Relaxed point defects in Ca6AuIn2 (P-62m)

Each is one defect in a periodic cell, named by the atoms that it adds and removes. Nearby atoms may have rearranged, and its site needn't be the most stable one. Unless it was free, the lattice is the bulk crystal's, which may come from another functional.

One Ca vacancy (Au6Ca35In12, net moment 8.1 μB), relaxed in r2SCAN:
53
Lattice="8.9278 0 -8.2607 -4.4639 7.7317 -8.2607 4.4639 7.7317 8.2607" pbc="T T T"
Au 4.437 7.732 -14.338
Ca 3.344 5.844 -12.302
Ca 6.69 7.732 -12.255
Ca 3.344 9.62 -12.302
Ca 6.301 4.568 -10.296
Au 4.551 7.732 -10.257
Ca 6.301 10.895 -10.296
Ca 0.588 7.732 -10.205
Ca 7.856 1.859 -8.239
Ca 3.362 5.841 -8.247
Ca 6.734 7.732 -8.209
Ca 3.362 9.623 -8.247
Ca 7.856 13.604 -8.239
Ca 0.626 7.732 -6.289
Ca 1.847 3.119 -6.189
Ca 6.271 4.549 -6.186
Au 4.52 7.732 -6.192
Ca 9.824 7.732 -6.219
Ca 6.271 10.914 -6.186
Ca 1.847 12.344 -6.189
In 8.957 5.122 -4.204
Ca 6.704 7.732 -4.16
In 8.957 10.342 -4.204
In 4.462 2.572 -4.085
In 0.026 5.152 -4.102
Ca 3.338 5.832 -4.144
Ca 3.338 9.632 -4.144
In 0.026 10.312 -4.102
In 4.462 12.892 -4.085
Ca 6.315 4.649 -2.093
Au 4.481 7.732 -2.09
Ca 9.819 7.732 -2.099
Ca 6.315 10.815 -2.093
Ca 1.822 2.998 -2.018
Ca 0.872 7.732 -2.038
Ca 1.822 12.466 -2.018
In 4.569 2.685 -0.027
In 0.046 5.092 0.044
In 8.958 5.176 0.001
Ca 3.369 5.796 -0.027
Ca 6.676 7.732 -0.012
Ca 3.369 9.668 -0.027
In 8.958 10.287 0.001
In 0.046 10.372 0.044
In 4.569 12.779 -0.027
Ca 1.863 2.921 2.008
Au 4.431 7.732 2.028
Ca 1.863 12.542 2.008
Ca 9.773 7.732 2.094
Ca 3.346 5.772 4.054
Ca 6.622 7.732 4.051
Ca 3.346 9.692 4.054
Au 4.322 7.732 6.087

One Au vacancy (Au5Ca36In12, net moment 6.8 μB), relaxed in r2SCAN:
53
Lattice="8.9278 0 -8.2607 -4.4639 7.7317 -8.2607 4.4639 7.7317 8.2607" pbc="T T T"
Ca 3.35 5.802 -12.399
Au 4.464 7.732 -10.388
Ca 6.261 4.619 -10.342
Ca 0.869 7.732 -10.342
Ca 6.261 10.845 -10.342
In 4.463 2.584 -8.257
In 0.006 5.157 -8.257
In 8.922 5.159 -8.257
Ca 3.361 5.822 -8.274
Ca 6.669 7.732 -8.274
Ca 3.361 9.642 -8.274
In 0.006 10.306 -8.257
In 8.922 10.305 -8.257
In 4.463 12.879 -8.257
Ca 7.809 1.937 -8.245
Ca -2.227 7.732 -8.245
Ca 7.809 13.526 -8.245
Ca 1.786 3.094 -6.186
Ca 6.262 4.617 -6.199
Ca 0.867 7.732 -6.199
Au 4.464 7.732 -6.211
Ca 9.819 7.732 -6.186
Ca 6.262 10.847 -6.199
Ca 1.786 12.369 -6.186
Ca 7.814 1.93 -4.138
In 4.464 2.578 -4.129
In 0 5.155 -4.129
In 8.927 5.154 -4.129
Ca 3.358 5.816 -4.148
Ca -2.236 7.732 -4.138
Ca 6.676 7.732 -4.148
Ca 3.358 9.647 -4.148
In 0 10.308 -4.129
In 8.927 10.309 -4.129
In 4.464 12.886 -4.129
Ca 6.271 4.602 -2.076
Ca 0.85 7.732 -2.076
Au 4.464 7.732 -2.101
Ca 6.271 10.862 -2.076
Ca 1.813 3.14 -2.031
Ca 9.766 7.732 -2.031
Ca 1.813 12.323 -2.031
Ca 3.377 5.85 -0.033
Ca 6.637 7.732 -0.033
Ca 3.377 9.614 -0.033
Ca 1.912 3.311 2.069
Au 4.464 7.732 2.086
Ca 9.568 7.732 2.069
Ca 1.912 12.152 2.069
Ca 3.375 5.845 4.199
Ca 6.642 7.732 4.199
Ca 3.375 9.618 4.199
Au 4.464 7.732 6.295

One In vacancy (Au6Ca36In11, net moment 7.4 μB), relaxed in r2SCAN:
53
Lattice="8.9278 0 -8.2607 -4.4639 7.7317 -8.2607 4.4639 7.7317 8.2607" pbc="T T T"
Au 4.48 7.715 -14.451
Ca 3.344 5.822 -12.401
Ca 6.68 7.718 -12.372
Ca 3.356 9.635 -12.399
Ca 6.227 4.599 -10.382
Ca 0.843 7.726 -10.33
Au 4.455 7.725 -10.33
Ca 6.262 10.862 -10.338
Ca 7.804 1.83 -8.253
In 4.519 2.601 -8.256
In 0 5.154 -8.251
Ca 3.376 5.813 -8.261
Ca -2.258 7.749 -8.261
Ca 6.611 7.79 -8.253
Ca 3.333 9.644 -8.267
In 8.921 10.249 -8.256
Ca 7.837 13.528 -8.267
Ca 1.803 3.132 -6.192
Ca 0.85 7.727 -6.192
Au 4.441 7.726 -6.19
Ca 6.257 10.872 -6.194
Ca 1.824 12.34 -6.194
Ca 6.229 4.598 -6.126
Ca 9.795 7.77 -6.126
In 4.465 2.566 -4.133
In 0 5.154 -4.108
In 8.928 5.154 -4.145
Ca 3.345 5.819 -4.111
Ca 6.666 7.74 -4.139
Ca 3.37 9.656 -4.14
In 0.01 10.315 -4.133
In 8.918 10.314 -4.133
In 4.464 12.886 -4.127
Ca 1.831 3.094 -2.121
Ca 6.275 4.609 -2.077
Au 4.462 7.743 -2.069
Ca 9.782 7.724 -2.077
Ca 0.869 7.771 -2.121
Ca 6.269 10.871 -2.069
Ca 1.816 12.33 -2.069
In 4.416 2.612 0.005
In 8.928 5.154 -0.024
Ca 3.441 5.844 0.008
Ca 6.686 7.755 -0.007
Ca 3.346 9.633 0
Ca 1.831 3.096 2.135
Ca 9.775 7.714 2.067
Au 4.47 7.754 2.07
Ca 1.811 12.336 2.068
Ca 3.37 5.821 4.122
Ca 6.677 7.717 4.121
Ca 3.368 9.657 4.15
Au 4.475 7.727 6.191
